Relaxed structures: CaSb2O4

Sheets with different numbers of (100) layers were taken from layered CaSb2O4, stacked as in the bulk. Indices refer to the conventional cell of the ordered crystal (C2/m). Each sheet stands free in vacuum, and its atoms and in-plane lattice relaxed.

CaSb2O4 (C2/m), relaxed in r2SCAN+D3(BJ) (our DFT code):
{"group": "C2/m", "cell": {"a": 18.997, "b": 4.082, "c": 5.962, "beta": 96.91}, "sites": [["Ca", "4i", 0.2415, 0, 0.2536], ["O", "4i", 0.0952, 0.5, 0.9534], ["O", "4i", 0.1008, 0, 0.1872], ["O", "4i", 0.1865, 0.5, 0.4066], ["O", "4i", 0.1997, 0, 0.8628], ["Sb", "4i", 0.0876, 0.5, 0.2926], ["Sb", "4i", 0.0985, 0, 0.8421]]}

CaSb2O4 (C2/m), relaxed in rVV10 (our DFT code):
{"group": "C2/m", "cell": {"a": 19.1, "b": 4.16, "c": 6.018, "beta": 97.56}, "sites": [["Ca", "4i", 0.2413, 0, 0.2537], ["O", "4i", 0.09, 0.5, 0.9453], ["O", "4i", 0.0984, 0, 0.1839], ["O", "4i", 0.187, 0.5, 0.4038], ["O", "4i", 0.1997, 0, 0.8624], ["Sb", "4i", 0.086, 0.5, 0.291], ["Sb", "4i", 0.0968, 0, 0.8343]]}

CaSb2O4 (C2/m), relaxed in r2SCAN+rVV10 (our DFT code):
{"group": "C2/m", "cell": {"a": 18.973, "b": 4.083, "c": 5.959, "beta": 96.83}, "sites": [["Ca", "4i", 0.2413, 0, 0.2537], ["O", "4i", 0.0954, 0.5, 0.9529], ["O", "4i", 0.1007, 0, 0.1868], ["O", "4i", 0.1863, 0.5, 0.4071], ["O", "4i", 0.1999, 0, 0.8624], ["Sb", "4i", 0.0873, 0.5, 0.2923], ["Sb", "4i", 0.0985, 0, 0.8413]]}

CaSb2O4 (C2/m), relaxed in LDA (CP2K):
{"group": "C2/m", "cell": {"a": 18.611, "b": 4.085, "c": 5.882, "beta": 97.32}, "sites": [["Ca", "4i", 0.2394, 0, 0.2543], ["O", "4i", 0.0881, 0.5, 0.9414], ["O", "4i", 0.0973, 0, 0.1818], ["O", "4i", 0.1861, 0.5, 0.4061], ["O", "4i", 0.2009, 0, 0.8604], ["Sb", "4i", 0.0835, 0.5, 0.2916], ["Sb", "4i", 0.0965, 0, 0.8278]]}

A sheet of CaSb2O4 (C2/m), 1 layer, relaxed in r2SCAN+D3(BJ) (our DFT code):
14
Lattice="5.972 0 0 0 4.0893 0 0 0 19.2336" pbc="T T F"
Sb 1.52 2.045 6.546
O 0.881 0 6.821
Sb 4.8 0 6.79
O 5.464 2.045 6.758
O 2.046 2.045 8.39
O 4.701 0 8.698
Ca 0.983 0 9.454
Ca 3.887 2.045 9.78
O 0.169 2.045 10.535
O 2.824 0 10.843
Sb 0.07 2.045 12.444
O 3.989 2.045 12.413
O 5.379 0 12.476
Sb 3.35 0 12.688

A sheet of CaSb2O4 (C2/m), 1 layer, relaxed in rVV10 (our DFT code):
14
Lattice="6.0302 0 0 0 4.1602 0 0 0 19.2336" pbc="T T F"
Sb 1.575 2.08 6.509
O 5.524 2.08 6.627
Sb 4.847 0 6.739
O 0.917 0 6.78
O 2.059 2.08 8.403
O 4.758 0 8.686
Ca 0.994 0 9.45
Ca 3.923 2.08 9.784
O 0.16 2.08 10.548
O 2.859 0 10.83
Sb 0.071 2.08 12.495
O 4.001 2.08 12.454
O 5.424 0 12.606
Sb 3.343 0 12.724

A sheet of CaSb2O4 (C2/m), 1 layer, relaxed in r2SCAN+rVV10 (our DFT code):
14
Lattice="5.9485 0 0 0 4.0892 0 0 0 19.2336" pbc="T T F"
Sb 1.495 2.045 6.538
O 0.858 0 6.823
Sb 4.753 0 6.807
O 5.417 2.045 6.779
O 2.046 2.045 8.376
O 4.671 0 8.715
Ca 0.981 0 9.445
Ca 3.87 2.045 9.789
O 0.18 2.045 10.518
O 2.805 0 10.858
Sb 0.098 2.045 12.427
O 3.993 2.045 12.41
O 5.383 0 12.454
Sb 3.356 0 12.696

A sheet of CaSb2O4 (C2/m), 1 layer, relaxed in LDA (CP2K):
14
Lattice="5.8525 0 0 0 4.0873 0 0 0 19.2336" pbc="T T F"
Sb 1.472 2.044 6.524
O 5.27 2.044 6.708
O 0.821 0 6.835
Sb 4.592 0 6.841
O 2.03 2.044 8.38
O 4.575 0 8.768
Ca 0.976 0 9.405
Ca 3.797 2.044 9.829
O 0.198 2.044 10.465
O 2.742 0 10.853
Sb 0.181 2.044 12.392
O 3.951 2.044 12.399
O 5.355 0 12.526
Sb 3.301 0 12.709

A sheet of CaSb2O4 (C2/m), 2 layers, relaxed in r2SCAN+D3(BJ) (our DFT code):
28
Lattice="5.9645 0 0 0 4.086 0 0 0 28.68" pbc="T T F"
Sb 1.499 2.043 6.556
O 0.859 0 6.827
Sb 4.77 0 6.794
O 5.434 2.043 6.757
O 2.01 2.043 8.406
O 4.675 0 8.703
Ca 0.957 0 9.465
Ca 3.856 2.043 9.791
O 0.137 2.043 10.562
O 2.808 0 10.836
O 3.947 2.043 12.435
O 5.329 0 12.529
Sb 0.035 2.043 12.471
Sb 3.291 0 12.695
Sb 0.473 0 15.985
O 4.399 0 16.151
Sb 3.729 2.043 16.209
O 5.781 2.043 16.245
O 0.956 0 17.844
O 3.627 2.043 18.118
Ca 5.873 2.043 18.889
Ca 2.807 0 19.215
O 5.054 0 19.977
O 1.753 2.043 20.274
O 2.905 0 21.853
Sb 4.958 0 21.886
O 4.294 2.043 21.923
Sb 2.265 2.043 22.124

A sheet of CaSb2O4 (C2/m), 2 layers, relaxed in rVV10 (our DFT code):
28
Lattice="6.0153 0 0 0 4.1621 0 0 0 28.68" pbc="T T F"
Sb 1.574 2.081 6.511
O 5.509 2.081 6.629
Sb 4.833 0 6.743
O 0.918 0 6.779
O 2.056 2.081 8.406
O 4.749 0 8.689
Ca 0.998 0 9.45
Ca 3.916 2.081 9.79
O 0.162 2.081 10.551
O 2.864 0 10.83
Sb 0.086 2.081 12.499
O 4.001 2.081 12.485
O 5.417 0 12.625
Sb 3.326 0 12.734
Sb 0.47 0 15.946
O 4.394 0 16.055
Sb 3.71 2.081 16.181
O 5.811 2.081 16.195
O 0.931 0 17.85
O 3.634 2.081 18.129
Ca 5.895 2.081 18.89
Ca 2.798 0 19.23
O 5.062 0 19.991
O 1.74 2.081 20.274
O 2.878 0 21.901
Sb 4.978 0 21.937
O 4.302 2.081 22.051
Sb 2.222 2.081 22.169

A sheet of CaSb2O4 (C2/m), 2 layers, relaxed in r2SCAN+rVV10 (our DFT code):
28
Lattice="5.954 0 0 0 4.0857 0 0 0 28.68" pbc="T T F"
Sb 1.491 2.043 6.551
O 0.852 0 6.828
Sb 4.753 0 6.802
O 5.417 2.043 6.769
O 2.016 2.043 8.398
O 4.665 0 8.71
Ca 0.961 0 9.457
Ca 3.854 2.043 9.794
O 0.148 2.043 10.554
O 2.804 0 10.841
O 3.953 2.043 12.434
O 5.336 0 12.517
Sb 0.052 2.043 12.464
Sb 3.297 0 12.698
Sb 0.461 0 15.982
O 4.376 0 16.163
Sb 3.705 2.043 16.216
O 5.758 2.043 16.246
O 0.953 0 17.839
O 3.609 2.043 18.126
Ca 5.858 2.043 18.886
Ca 2.796 0 19.223
O 5.046 0 19.97
O 1.742 2.043 20.282
O 2.905 0 21.852
Sb 4.958 0 21.878
O 4.294 2.043 21.911
Sb 2.266 2.043 22.129

A sheet of CaSb2O4 (C2/m), 2 layers, relaxed in LDA (CP2K):
28
Lattice="5.873 0 0 0 4.0856 0 0 0 28.68" pbc="T T F"
Sb 1.52 2.043 6.655
O 5.336 2.043 6.794
Sb 4.657 0 6.933
O 0.866 0 6.951
O 2.029 2.043 8.524
O 4.618 0 8.86
Ca 0.987 0 9.53
Ca 3.82 2.043 9.938
O 0.185 2.043 10.615
O 2.786 0 10.934
Sb 0.147 2.043 12.544
O 3.939 2.043 12.546
O 5.332 0 12.696
Sb 3.262 0 12.816
Sb 0.444 0 15.864
O 4.247 0 15.984
Sb 3.559 2.043 16.136
O 5.64 2.043 16.134
O 0.92 0 17.746
O 3.521 2.043 18.065
Ca 5.759 2.043 18.742
Ca 2.719 0 19.15
O 4.961 0 19.82
O 1.677 2.043 20.156
O 2.84 0 21.729
Sb 4.922 0 21.747
O 4.243 2.043 21.886
Sb 2.186 2.043 22.025
